Relaxed surfaces of MgHf2N3 (Pnma)

Miller indices refer to the conventional cell with roughly a = 6.4 Å, b = 4.5 Å, c = 9.5 Å. A slab's termination, or an adsorbate's site, needn't be the most stable one. Unless it was free, the lattice is the bulk crystal's, which may come from another functional.

A (010) slab with O added as an adsorbate (16 Hf, 8 Mg, 24 N and 1 O atoms), relaxed in r2SCAN with the first 24 atoms held:
49
Lattice="6.3359 0 0 0 9.4883 0 0 0 21.7074" pbc="T T F"
N 0.836 0.837 6.21
N 3.941 0.811 6.238
N 0.773 3.933 6.238
N 4.003 3.908 6.21
Mg 2.382 5.532 6.285
Hf 5.528 5.571 6.338
N 0.78 7.119 6.265
N 3.948 7.113 6.265
Hf 2.36 8.662 6.338
Mg 5.55 8.701 6.285
Hf 5.55 2.35 6.363
Hf 2.382 2.394 6.363
N 2.39 2.381 8.435
N 5.558 2.363 8.435
N 5.527 5.519 8.423
N 2.359 8.714 8.423
Mg 0.751 0.752 8.49
Hf 3.988 0.755 8.525
Hf 0.82 3.99 8.525
Mg 3.919 3.992 8.49
N 2.353 5.552 8.519
Hf 0.78 7.14 8.515
Hf 3.948 7.093 8.515
N 5.521 8.681 8.519
N 0.822 0.818 10.694
N 0.769 3.915 10.706
N 3.987 3.926 10.697
Hf 5.514 5.481 10.697
Hf 2.344 8.718 10.675
Mg 5.576 8.725 10.741
N 3.96 0.797 10.798
Hf 2.349 2.428 10.772
Hf 5.57 2.358 10.789
Mg 2.378 5.468 10.773
N 0.763 7.113 10.772
N 3.934 7.108 10.78
Hf 3.963 0.797 12.916
N 2.422 2.324 12.911
N 5.511 2.306 12.906
N 5.549 5.575 12.926
Hf 0.786 7.114 12.866
Hf 3.941 7.064 12.863
Mg 0.778 0.765 12.981
Mg 3.947 3.952 13.006
N 2.343 5.609 12.986
N 5.489 8.639 12.998
N 2.381 8.663 12.964
Hf 0.797 3.9 13.429
O 0.756 3.858 15.206

A (010) slab with O added as an adsorbate (16 Hf, 8 Mg, 24 N and 1 O atoms), relaxed in r2SCAN with the first 24 atoms held:
49
Lattice="6.3359 0 0 0 9.4883 0 0 0 21.7074" pbc="T T F"
N 0.836 0.837 6.21
N 3.941 0.811 6.238
N 0.773 3.933 6.238
N 4.003 3.908 6.21
Mg 2.382 5.532 6.285
Hf 5.528 5.571 6.338
N 0.78 7.119 6.265
N 3.948 7.113 6.265
Hf 2.36 8.662 6.338
Mg 5.55 8.701 6.285
Hf 5.55 2.35 6.363
Hf 2.382 2.394 6.363
N 2.39 2.381 8.435
N 5.558 2.363 8.435
N 5.527 5.519 8.423
N 2.359 8.714 8.423
Mg 0.751 0.752 8.49
Hf 3.988 0.755 8.525
Hf 0.82 3.99 8.525
Mg 3.919 3.992 8.49
N 2.353 5.552 8.519
Hf 0.78 7.14 8.515
Hf 3.948 7.093 8.515
N 5.521 8.681 8.519
N 3.995 3.896 10.644
N 0.817 0.819 10.707
Hf 2.355 2.427 10.748
Mg 2.389 5.507 10.702
Hf 5.556 5.525 10.681
N 3.952 7.149 10.724
Hf 2.301 8.703 10.705
N 3.952 0.795 10.822
Hf 5.549 2.355 10.759
N 0.776 3.938 10.81
N 0.766 7.117 10.772
Mg 5.594 8.698 10.777
N 2.423 5.568 12.75
N 5.425 5.541 12.773
Hf 3.924 7.054 12.801
Hf 3.97 0.794 12.917
Mg 3.93 3.966 12.883
Mg 0.77 0.769 12.971
N 2.376 2.381 12.964
N 5.536 2.369 12.951
N 2.358 8.638 12.995
N 5.47 8.639 13.054
Hf 0.799 4.051 13.194
Hf 0.775 6.985 13.203
O 0.765 5.491 14.603

A (010) slab (16 Hf, 8 Mg and 24 N atoms), relaxed in r2SCAN with the first 24 atoms held:
48
Lattice="6.3359 0 0 0 9.4883 0 0 0 21.7074" pbc="T T F"
N 0.836 0.837 6.21
N 3.941 0.811 6.238
N 0.773 3.933 6.238
N 4.003 3.908 6.21
Mg 2.382 5.532 6.285
Hf 5.528 5.571 6.338
N 0.78 7.119 6.265
N 3.948 7.113 6.265
Hf 2.36 8.662 6.338
Mg 5.55 8.701 6.285
Hf 5.55 2.35 6.363
Hf 2.382 2.394 6.363
N 2.39 2.381 8.435
N 5.558 2.363 8.435
N 5.527 5.519 8.423
N 2.359 8.714 8.423
Mg 0.751 0.752 8.49
Hf 3.988 0.755 8.525
Hf 0.82 3.99 8.525
Mg 3.919 3.992 8.49
N 2.353 5.552 8.519
Hf 0.78 7.14 8.515
Hf 3.948 7.093 8.515
N 5.521 8.681 8.519
N 0.812 0.805 10.686
Hf 2.387 2.394 10.691
Hf 5.555 2.35 10.69
N 3.98 3.939 10.686
Mg 2.416 5.496 10.715
Hf 5.513 5.495 10.681
Hf 2.345 8.737 10.681
Mg 5.584 8.736 10.715
N 3.978 0.775 10.779
N 0.809 3.969 10.78
N 0.777 7.126 10.769
N 3.945 7.106 10.769
Hf 0.787 7.139 12.84
Hf 3.955 7.094 12.84
Mg 0.784 0.786 12.918
Hf 3.975 0.827 12.867
N 2.389 2.375 12.939
N 5.556 2.369 12.939
Hf 0.807 3.918 12.867
Mg 3.952 3.958 12.918
N 2.332 5.58 12.995
N 5.563 5.555 12.968
N 2.394 8.677 12.967
N 5.5 8.652 12.995
